Relaxed structures: amorphous Bi55Zr23Ta22 oxide

A learned potential made each cell by melting and quenching, and DFT then relaxed it at 0 K.

A cell of the glass, with its volume free (Bi20O66Ta8Zr8), relaxed in r2SCAN+rVV10:
102
Lattice="11.4591 0 0 0 11.4591 0 0 0 11.4591" pbc="T T T"
Ta 9.537 2.656 0.306
O 7 10.483 0.292
Bi 1.486 4.353 0.393
O 6.721 6.954 0.359
Ta 7.352 5.118 0.579
O 9.338 9.499 0.709
O 2.475 7.484 0.791
Bi 3.153 10.2 0.812
O 1.481 1.387 0.868
O 4.795 0.226 1.21
Bi 4.467 6.608 1.246
O 4.893 8.989 1.257
O 0.002 8.219 1.458
O 8.4 3.368 1.72
O 5.946 4.608 1.699
O 8.673 5.893 1.762
O 10.814 2.54 1.87
Bi 4.631 2.428 2.175
Zr 6.225 10.378 2.335
O 2.6 3.521 2.358
Bi 9.748 0.114 2.742
Ta 1.255 1.766 2.749
Zr 1.475 7.627 2.716
O 0.733 5.64 2.802
O 7.539 0.335 2.9
O 7.108 8.677 2.886
O 2.545 9.535 2.871
Bi 8.933 7.625 2.958
O 2.954 1.056 3.311
Bi 9.666 3.811 3.43
O 0.438 0.251 3.49
O 3.041 6.416 3.545
Ta 2.043 4.737 3.96
O 5.096 10.535 3.953
O 0.801 3.104 4.09
O 9.561 1.68 4.218
O 5.447 2.096 4.176
O 9.658 10.032 4.194
O 0.358 8.224 4.306
O 8.143 6.314 4.474
Zr 3.11 10.725 4.5
O 7.842 3.457 4.613
O 3.68 3.915 4.724
Bi 7.371 1.352 4.962
Bi 6.499 5.053 4.973
Bi 5.963 8.741 5.431
Ta 11.171 9.723 5.37
O 1.474 5.192 5.719
O 1.502 10.276 5.724
O 3.872 9.267 5.82
Ta 4.304 2.511 5.881
O 3.771 0.677 6.017
O 5.086 6.981 6.509
Bi 2.947 7.384 6.537
O 10.594 11.213 6.534
Bi 10.697 1.849 6.649
O 5.982 2.808 6.615
Bi 9.693 6.562 6.647
O 7.762 7.937 6.831
O 10.598 8.612 6.789
O 7.385 5.033 6.942
O 8.619 1.647 7.002
O 6.149 10.232 7.078
O 3.268 3.158 7.301
Bi 1.491 4.394 7.737
Bi 8.228 9.976 7.819
O 11.398 6.117 7.998
Bi 4.284 10.925 8.01
O 9.857 3.802 8.129
Bi 7.783 3.206 8.192
O 2.926 5.854 8.356
Bi 6.738 6.667 8.356
O 2.607 8.516 8.398
O 0.186 1.392 8.599
O 8.873 6.338 8.636
Bi 0.765 9.971 8.598
O 5.137 1.209 8.905
O 7.641 0.001 9.375
O 7.398 8.747 9.423
Zr 10.399 5.257 9.589
O 10.191 9.851 9.746
Bi 4.513 3.766 9.792
Zr 2.494 7.125 10.007
O 1.783 11.296 10.058
O 2.178 2.911 10.208
O 4.858 10.333 10.193
Ta 0.873 1.49 10.35
O 6.407 4.836 10.272
O 0.923 5.728 10.29
O 0.901 8.561 10.29
O 4.468 7.535 10.429
Zr 5.936 0.651 10.677
O 11.112 3.325 10.696
O 8.818 4.231 10.853
O 9.916 6.812 10.925
Zr 6.062 8.739 10.897
Zr 8.891 11.044 10.885
O 10.515 0.913 11.151
O 3.478 5.155 11.227
O 5.196 2.446 11.296
Ta 10.652 8.429 11.255
O 8.048 1.49 11.376

A cell of the glass, with its volume free (Bi20O66Ta8Zr8), relaxed in r2SCAN+rVV10:
102
Lattice="11.5396 0 0 0 11.5396 0 0 0 11.5396" pbc="T T T"
O 9.573 0.732 0.064
Bi 10.943 7.305 0.161
O 3.714 10.646 0.37
O 0.703 0.379 0.482
Zr 7.703 1.575 0.552
O 5.664 8.261 0.715
O 0.065 2.95 0.812
O 8.861 7.353 0.757
O 0.845 9.053 0.778
O 2.859 3.365 1.132
O 7.072 11.236 1.097
Ta 2.229 5.197 1.42
Ta 10.882 1.32 1.462
O 2.36 7.172 1.571
Bi 8.712 9.95 1.627
O 9.345 2.758 1.717
Bi 5.209 3.705 2.178
Bi 3.088 11.408 2.223
O 6.953 2.25 2.262
O 11.091 7.601 2.529
O 0.875 5.043 2.627
O 9.379 0.402 2.703
Ta 1.245 8.642 2.675
O 3.668 5.211 2.83
Bi 7.06 6.843 2.787
O 7.189 9.119 2.798
O 3.093 9.351 2.954
O 5.044 11.365 3.029
O 0.53 10.284 3.118
O 0.146 1.346 3.195
Zr 8.584 2.25 3.642
O 6.457 4.812 3.643
O 4.258 2.609 3.678
O 5.375 7.574 3.894
Zr 5.473 9.614 3.92
Bi 1.925 3.016 4.158
Bi 10.714 6.332 4.273
O 8.58 7.115 4.312
Zr 10.83 11.339 4.422
O 9.611 9.746 4.475
Bi 3.506 6.511 4.628
O 1.119 7.768 4.566
O 9.451 3.785 4.764
O 7.061 2.376 4.877
O 9.586 1.248 5.241
Bi 5.063 1.262 5.174
O 6.937 9.749 5.348
O 2.352 4.741 5.436
O 4.279 10.395 5.479
O 2.868 1.553 5.55
Bi 6.799 4.375 5.742
Ta 8.487 8.752 5.684
O 0.477 2.49 5.767
O 0.499 10.941 5.976
O 4.925 5.661 6.095
O 10.355 7.535 6.141
Ta 10.154 2.808 6.36
O 5.39 2.981 6.697
O 7.311 7.378 6.687
Bi 0.769 8.423 6.673
O 3.791 8.125 6.793
Bi 1.443 0.921 7.135
O 10.833 4.543 7.185
Bi 3.515 4.156 7.268
O 9.096 9.537 7.287
Ta 4.163 10.094 7.338
O 10.901 1.548 7.699
O 8.741 2.76 7.667
Zr 5.396 7.239 7.698
O 4.785 0.356 7.885
Bi 8.615 6.117 7.983
O 1.004 6.619 8.036
O 2.433 10.246 8.055
O 5.586 9.255 8.247
O 6.582 5.411 8.443
O 4.016 5.82 8.614
Bi 6.218 1.85 8.672
O 1.693 3.812 8.711
Ta 0.259 5.054 8.701
O 8.123 0.186 9.133
Zr 9.657 1.537 9.293
O 8.3 7.746 9.279
Zr 9.074 9.876 9.275
O 10.698 11.244 9.432
O 4.864 3.413 9.628
O 10.334 5.819 9.744
O 5.467 7.303 9.85
O 10.967 3.222 9.881
Ta 5.28 5.194 10.048
O 10.708 8.906 10.275
Bi 0.854 10.354 10.504
O 8.37 2.856 10.551
Bi 1.659 2.876 10.846
O 6.02 1.297 10.873
Zr 7.249 7.516 11.017
O 7.887 9.537 10.954
Bi 5.743 10.677 11.014
O 1.264 5.033 11.158
O 6.852 5.468 11.171
Bi 3.763 7.868 11.421
Bi 9.834 4.174 11.478
O 4.028 5.696 11.505

A cell of the glass, with its volume free (Bi19O64Ta7Zr9), relaxed in r2SCAN+rVV10:
99
Lattice="11.5656 0 0 0 11.5656 0 0 0 11.5656" pbc="T T T"
O 10.046 8.823 0.104
O 8.704 11.468 0.227
O 10.291 3.26 0.285
Bi 7.933 7.893 0.283
O 8.282 5.621 0.404
O 2.242 4.792 0.789
O 1.263 8.258 0.779
O 2.862 10.345 0.855
O 5.717 10.952 1.346
Bi 8.484 3.8 1.414
Bi 3.782 0.591 1.562
Bi 0.233 1.454 1.601
Zr 11.305 9.262 1.651
Bi 3.161 8.524 2.332
O 4.326 5.911 2.403
O 10.991 11.127 2.434
Ta 2.606 4.937 2.544
O 9.996 4.732 2.678
O 10.28 8.154 2.897
O 1.879 1.011 3.014
O 6.544 4.544 3.013
O 7.407 7.323 2.967
O 5.882 1.402 3.183
O 1.093 3.748 3.19
O 1.875 6.535 3.171
O 10.408 1.933 3.289
O 3.693 3.391 3.342
O 1.373 9.296 3.349
O 8.431 10.575 3.285
O 3.76 10.679 3.308
Ta 5.837 6.412 3.498
Bi 6.022 10.848 3.598
O 4.931 8.139 3.79
Ta 10.605 3.744 4.115
Ta 9.936 11.466 4.125
Zr 8.623 8.532 4.173
Bi 5.659 3.139 4.294
Zr 2.135 2.548 4.628
Zr 2.036 10.87 4.559
Bi 0.286 7.339 4.658
O 9.004 3.665 5.048
O 0.195 0.089 5.062
O 11.408 5.179 5.248
O 9.9 9.901 5.187
O 5.775 5.963 5.288
O 2.988 0.952 5.491
O 9.262 1.023 5.5
O 9.589 7.298 5.517
O 0.317 2.709 5.6
O 7.303 8.943 5.614
O 2.827 3.994 5.842
O 5.404 10.999 5.847
O 2.845 9.757 6.053
Bi 5.245 8.778 6.165
O 1.912 6.701 6.283
O 0.259 8.945 6.494
Zr 11.07 1.089 6.865
Bi 1.169 4.751 6.92
Bi 9.088 4.408 7.147
Bi 7.731 0.592 7.192
Bi 9.873 8.516 7.233
Bi 4.003 0.135 7.375
Bi 5.281 5.092 7.355
Bi 1.954 8.415 7.575
O 7.794 2.742 7.78
O 0.915 0.238 7.894
O 5.416 1.74 7.891
O 7.305 5.577 7.909
O 9.68 11.551 7.885
O 10.656 2.832 8.015
O 10.968 6.79 8.085
O 4.751 6.969 8.116
O 5.144 9.705 8.223
O 2.565 2.269 8.845
O 7.435 0.627 9.419
O 5.619 4.173 9.444
Ta 6.365 2.337 9.482
O 9.55 4.742 9.522
Zr 5.192 8.256 9.645
Zr 1.549 0.833 9.721
O 0.595 8.718 9.678
O 2.708 10.767 9.721
O 8.735 7.269 9.924
Ta 10.71 3.289 10
O 0.785 4.151 10.005
Zr 7.48 5.298 10.02
O 11.096 1.356 10.18
Bi 10.85 6.871 10.202
Bi 10.083 10.846 10.279
Bi 2.885 3.64 10.529
O 7.667 3.286 10.634
O 3.439 8.241 10.562
O 6.676 9.463 10.591
O 6.234 6.798 10.658
O 5.46 1.44 10.888
Ta 1.958 9.417 10.892
Zr 6.814 11.34 11.261
O 0.465 10.819 11.42
O 2.205 1.867 11.532

A cell of the glass, with its volume free (Bi20O66Ta8Zr8), relaxed in r2SCAN+rVV10:
102
Lattice="11.6205 0 0 0 11.6205 0 0 0 11.6205" pbc="T T T"
Bi 4.25 3.601 0.023
O 4.136 5.929 0.125
Bi 11.459 3.294 0.218
O 8.862 2.857 0.703
O 0.35 0.994 1.003
O 7.618 6.154 1.354
Bi 4.436 9.828 1.422
O 10.189 5.23 1.485
O 2.099 6.656 1.457
O 10.908 7.59 1.6
O 3.047 11.516 1.577
O 5.414 7.573 1.655
O 9.782 10.438 1.846
Zr 8.45 4.369 2.039
O 0.727 3.861 2.082
O 4.406 4.521 2.185
Ta 3.951 6.352 2.274
Zr 0.403 5.907 2.427
O 0.736 9.818 2.53
Zr 1.328 0.219 2.643
Bi 9.178 0.829 2.593
Bi 5.799 1.121 2.62
O 7.143 2.739 2.807
Ta 10.537 9.055 2.799
O 3.351 8.519 2.928
Zr 7.011 7.146 3.08
O 7.212 11.205 3.058
O 9.776 3.408 3.407
O 8.716 8.328 3.352
O 11.177 0.892 3.595
O 1.913 1.909 3.56
O 2.578 6.031 3.767
O 5.216 6.326 3.839
O 7.823 5.41 3.851
O 0.352 7.75 3.915
Ta 1.904 8.926 4.037
Zr 0.155 2.951 4.059
Bi 5.601 4.176 4.278
O 0.299 5.039 4.308
O 2.08 10.773 4.408
O 6.434 8.783 4.464
O 5.243 1.485 4.635
O 10.309 9.844 4.594
O 3.529 3.737 4.737
Zr 8.133 9.947 4.735
O 8.866 0.37 4.811
Bi 3.202 1.665 5.389
Bi 8.773 3.593 5.363
Ta 2.102 5.003 5.351
O 10.559 2.397 5.729
O 2.676 8.475 5.711
Bi 10.802 0.185 5.822
O 1.36 3.295 5.793
Bi 4.978 9.742 5.933
O 6.229 4.64 6.394
Bi 10.741 7.257 6.412
O 6.948 10.591 6.429
O 9.697 5.11 6.473
O 1.114 6.25 6.552
O 8.743 8.872 6.577
O 3.478 5.354 6.783
O 5.026 7.816 6.82
Bi 7.594 1.234 7.155
O 3.842 2.621 7.222
Bi 6.875 6.843 7.274
O 0.125 8.973 7.413
O 9.316 11.562 7.418
Bi 2.845 7.294 7.49
Zr 5.023 4.069 7.91
O 8.811 3.054 7.972
Ta 8.226 9.884 8.146
O 4.628 10.475 8.235
Ta 9.981 4.568 8.42
O 10.345 6.511 8.447
O 6.054 2.394 8.627
Bi 2.093 2.746 8.733
O 7.139 8.501 8.778
O 11.566 3.841 8.935
O 6.087 5.659 8.872
O 7.22 11.525 8.898
O 2.127 9.389 9.186
Ta 0.043 9.539 9.191
O 9.708 9.538 9.275
O 3.387 1.063 9.549
O 3.571 4.165 9.505
O 0.264 11.362 9.522
O 4.495 7.748 9.587
Zr 5.344 0.664 9.653
Ta 3.945 9.479 9.715
O 9.057 4.792 10.106
Bi 7.737 2.928 10.485
O 0.187 8.26 10.618
O 1.731 2.516 10.931
O 5.019 10.602 10.895
Bi 6.123 6.539 10.966
Bi 2.097 6.974 10.957
Bi 1.783 0.31 11.086
O 5.793 1.709 11.302
O 6.276 4.347 11.284
Bi 10.155 6.703 11.297
O 0.37 5.577 11.394
O 3.133 8.979 11.606

A cell of the glass, with its volume free (Bi20O66Ta8Zr8), relaxed in r2SCAN+rVV10:
102
Lattice="11.7332 0 0 0 11.7332 0 0 0 11.7332" pbc="T T T"
Bi 11.539 7.381 0.024
Zr 5.331 3.866 0.139
Bi 8.85 4.716 0.208
O 4.865 10.772 0.361
O 6.643 2.279 0.506
O 7.747 11.625 0.598
O 4.11 2.127 0.859
O 6.387 7.697 1.16
Bi 0.625 10.986 1.236
Zr 5.679 0.558 1.275
O 1.474 3.066 1.423
O 3.541 4.741 1.381
O 8.575 9.249 1.629
O 6.152 4.707 1.8
O 10.672 0.347 1.94
Zr 4.948 6.284 1.881
O 11.694 6.266 2.346
Ta 2.835 2.043 2.426
O 9.797 4.065 2.389
O 8.98 6.747 2.662
Ta 7.605 7.973 2.679
O 4.117 0.584 2.812
O 1.484 0.808 2.78
O 6.527 0.159 3.099
Bi 8.655 11.279 3.115
Bi 11.15 1.995 3.322
O 3.64 6.963 3.324
Ta 10.308 5.513 3.393
Bi 1.851 5.517 3.646
O 6.182 6.865 3.581
O 8.993 1.612 3.918
O 2.863 3.139 3.891
O 7.572 9.162 4.107
Bi 2.255 9.138 4.156
Bi 7.169 3.561 4.498
O 4.244 10.155 4.488
Ta 5.025 0.152 4.551
O 5.474 2.258 4.585
O 11.667 4.861 4.683
O 0.991 7.339 4.706
O 9.179 5.465 5.033
O 11.399 0.788 5.113
Zr 4.807 6.718 5.178
O 9.146 10.989 5.306
O 5.66 4.82 5.582
O 3.037 5.492 5.642
O 3.199 8.049 5.747
O 10.223 3.042 5.828
O 1.699 10.305 5.836
O 6.392 11.25 5.759
O 3.956 0.787 5.976
Zr 9.308 1.248 6.011
Bi 4.007 3.172 6.022
Bi 7.645 9.625 6.254
O 7.61 2.501 6.363
Ta 10.452 4.81 6.449
O 5.652 8.092 6.394
Zr 0.664 0.043 6.682
Bi 1.449 6.82 6.766
O 10.845 6.765 6.894
Bi 4.053 9.657 6.998
O 0.261 4.432 7.647
O 8.312 11.617 7.61
O 10.619 1.009 7.672
Bi 6.219 0.904 7.882
O 9.272 4.623 7.938
O 11.453 10.361 7.856
O 5.158 2.933 7.961
O 1.719 0.893 8.118
Bi 7.026 4.076 8.279
O 2.575 8.449 8.345
O 5.883 10.251 8.348
Ta 9.845 11.159 8.607
Bi 9.823 7.151 8.906
O 7.723 2.215 9.045
O 9.283 9.413 9.103
Bi 11.027 3.428 9.339
O 0.009 7.697 9.585
O 3.482 10.831 9.61
Bi 1.326 9.735 9.681
Bi 2.675 1.261 9.943
Bi 3.151 6.996 10.091
O 6.092 0.457 10.167
O 4.791 8.413 10.154
Ta 5.28 10.38 10.212
O 9.527 0.018 10.37
O 1.192 3.051 10.405
O 10.426 5.288 10.482
O 3.703 3.914 10.583
O 6.94 4.488 10.602
Bi 6.629 7.349 10.732
O 7.018 9.493 10.78
Zr 7.992 1.426 10.97
O 1.283 0.147 11.163
O 9.162 7.708 11.178
O 2.014 8.368 11.294
O 9.404 2.797 11.377
O 1.46 5.759 11.38
Zr 8.938 9.824 11.438
O 4.869 6.178 11.522
Ta 2.191 4.122 11.715
O 11.045 9.712 11.681

A cell of the glass, with its volume free (Bi18O63Ta8Zr8), relaxed in r2SCAN+rVV10:
97
Lattice="11.3765 0 0 0 11.3765 0 0 0 11.3765" pbc="T T T"
Ta 5.457 7.585 0.084
O 8.176 2.092 0.249
O 1.574 2.321 0.174
O 1.353 5.533 0.236
O 4.995 9.345 0.241
Ta 3.639 2.405 0.257
O 0.312 8.204 0.573
O 3.571 7.025 0.741
O 1.661 10.99 0.902
O 3.485 4.191 1.124
Bi 9.158 6.986 1.053
O 6.962 7.197 1.058
O 8.713 4.7 1.374
O 10.003 0.378 1.533
O 10.908 3.355 1.547
Zr 1.581 6.936 1.737
Zr 11.301 9.965 1.729
O 6.053 4.546 1.838
O 3.894 1.499 1.899
O 9.441 9.128 2.011
Bi 3.392 10.305 1.979
Bi 0.873 1.655 2.366
O 11.202 6.407 2.54
O 1.791 8.839 2.563
Bi 6.89 0.544 2.751
Ta 9.286 3.545 2.765
Zr 4.477 4.826 2.924
O 6.565 9.511 2.956
O 7.86 2.443 3.218
O 2.708 6.009 3.182
O 8.508 7.054 3.319
Ta 8.219 8.973 3.545
O 0.057 10.994 3.509
O 10.558 2.261 3.703
O 2.814 0.011 3.75
O 2.071 2.742 3.883
O 8.43 10.981 4.038
O 4.621 3.343 4.183
O 9.552 4.71 4.184
O 5.535 0.751 4.337
Ta 3.746 1.58 4.319
O 5.013 6.398 4.339
Zr 10.418 6.631 4.358
O 10.15 8.661 4.603
Bi 3.063 7.529 4.741
Zr 10.154 0.512 4.794
O 1.024 6.596 5.19
Bi 0.621 3.631 5.254
O 7.747 8.499 5.41
Bi 6.71 6.582 5.692
O 0.148 1.731 6.03
O 8.777 1.716 6.032
O 3.247 1.427 6.073
O 9.915 6.495 6.373
Bi 6.12 10.326 6.472
O 10.482 10.794 6.465
Zr 9.719 8.861 6.602
Bi 7.055 2.744 6.678
O 3.17 6.908 6.822
O 3.619 9.767 6.781
O 1.95 4.11 6.925
O 5.736 7.975 6.931
Bi 1.558 10.559 6.982
O 0.394 8.592 7.201
O 5.852 1.07 7.308
Bi 1.219 6.367 7.396
O 8.181 10.031 7.481
O 10.228 4.032 7.577
O 7.52 5.153 7.736
Bi 10.142 1.847 7.777
Bi 3.113 2.641 7.929
Ta 9.252 5.647 8.079
O 8.966 7.707 8.23
Bi 4.155 8.378 8.331
O 1.417 1.525 8.503
O 7.803 2.287 8.63
O 5.831 10.11 8.637
O 1.602 10.2 9.118
Zr 7.718 9.079 9.254
O 2.545 6.566 9.376
Bi 6.244 0.86 9.483
O 6.295 7.754 9.762
O 9.744 5.62 9.896
Bi 11.134 8.611 9.948
O 2.987 3.765 9.976
O 8.089 11.025 10.19
Zr 1.349 0.478 10.293
O 10.726 1.659 10.305
O 3.41 0.922 10.391
O 5.09 5.684 10.615
O 9.072 8.55 10.674
Ta 3.19 5.484 10.751
Bi 0.039 3.894 10.933
O 10.933 10.567 10.858
O 5.417 2.67 10.994
Ta 9.347 0.725 11.205
Bi 6.942 4.215 11.347
